Relaxed structures: Fm-3m NaBr(100) on Pa-3 RuSe2(100)

2 cells of NaBr(100) on 1 of RuSe2(100), with [010] along [010]; the film is strained by +1.1% and +1.1% in the plane and −0.2% along its normal. The learned potential PET-MAD placed the film on the substrate, for up to three pairs of terminations. DFT then relaxed up to 6 Å on each side of the interface, with the rest of the substrate held and the rest of the film rigid, and the same atoms of each slab alone.

The interface (14 Br, 14 Na, 16 Ru and 32 Se atoms), relaxed in r2SCAN+rVV10:
76
Lattice="5.9569 0 0 0 5.9569 0 0 0 56" pbc="T T F"
Se 5.226 0.703 6.71
Se 3.707 3.687 6.708
Ru 5.888 2.888 7.53
Ru 3.046 5.866 7.532
Se 2.259 2.216 8.04
Se 0.719 5.192 8.042
Se 5.238 2.257 9.677
Se 3.7 5.235 9.677
Ru 0.002 0.006 10.371
Ru 2.982 2.984 10.37
Se 2.253 0.734 11.088
Se 0.727 3.71 11.087
Se 5.243 0.714 12.642
Se 3.692 3.692 12.642
Ru 2.978 0 13.355
Ru 0 2.978 13.355
Se 2.264 2.264 14.069
Se 0.714 5.243 14.069
Se 5.243 2.264 15.62
Se 3.692 5.243 15.62
Ru 0 0 16.334
Ru 2.978 2.978 16.334
Se 2.264 0.714 17.048
Se 0.714 3.692 17.048
Se 5.243 0.714 18.598
Se 3.692 3.692 18.598
Ru 2.978 0 19.312
Ru 0 2.978 19.312
Se 2.264 2.264 20.026
Se 0.714 5.243 20.026
Se 5.243 2.264 21.577
Se 3.692 5.243 21.577
Ru 0 0 22.291
Ru 2.978 2.978 22.291
Se 2.264 0.714 23.005
Se 0.714 3.692 23.005
Se 5.238 0.715 24.545
Se 3.697 3.694 24.545
Ru 5.953 2.976 25.267
Ru 2.982 5.955 25.268
Se 2.263 2.256 25.98
Se 0.715 5.235 25.979
Se 5.234 2.209 27.554
Se 3.704 5.186 27.553
Ru 2.933 2.891 28.151
Ru 0.047 5.869 28.152
Se 2.268 0.69 28.893
Se 0.713 3.669 28.894
Br 5.845 0.406 31.491
Br 3.094 3.384 31.491
Na 2.948 0.375 31.672
Na 0.034 3.354 31.672
Br 2.956 0.395 34.541
Na 5.933 0.394 34.487
Br 0.027 3.373 34.541
Na 3.007 3.372 34.487
Br 0.002 0.394 37.458
Na 2.981 0.394 37.458
Na 0.002 3.373 37.458
Br 2.981 3.373 37.458
Na 0.002 0.394 40.397
Br 2.981 0.394 40.397
Br 0.002 3.373 40.397
Na 2.981 3.373 40.397
Br 0.002 0.394 43.336
Na 2.981 0.394 43.336
Na 0.002 3.373 43.336
Br 2.981 3.373 43.336
Na 0.014 0.4 46.295
Br 2.982 0.393 46.26
Br 0.004 3.372 46.26
Na 2.993 3.378 46.295
Na 2.985 0.394 49.148
Na 0.007 3.373 49.148
Br 0.006 0.392 49.273
Br 2.985 3.37 49.273

The strained slab of Fm-3m NaBr(100) alone (14 Br and 14 Na atoms), relaxed in r2SCAN+rVV10:
28
Lattice="5.9569 0 0 0 5.9569 0 0 0 32" pbc="T T F"
Br 0.01 0.397 7.124
Br 2.988 3.375 7.124
Na 2.988 0.397 7.248
Na 0.01 3.376 7.248
Na 0.007 0.397 10.104
Br 2.985 0.397 10.139
Br 0.007 3.375 10.139
Na 2.986 3.376 10.104
Br 0.004 0.397 13.062
Na 2.983 0.397 13.062
Na 0.004 3.376 13.062
Br 2.983 3.376 13.062
Na 0.004 0.397 16.001
Br 2.983 0.397 16.001
Br 0.004 3.376 16.001
Na 2.983 3.376 16.001
Br 0.004 0.397 18.939
Na 2.983 0.397 18.939
Na 0.004 3.376 18.939
Br 2.983 3.376 18.939
Na 0.016 0.403 21.898
Br 2.985 0.396 21.863
Br 0.006 3.375 21.863
Na 2.995 3.381 21.898
Na 2.987 0.398 24.751
Na 0.009 3.376 24.751
Br 0.008 0.395 24.876
Br 2.986 3.373 24.876
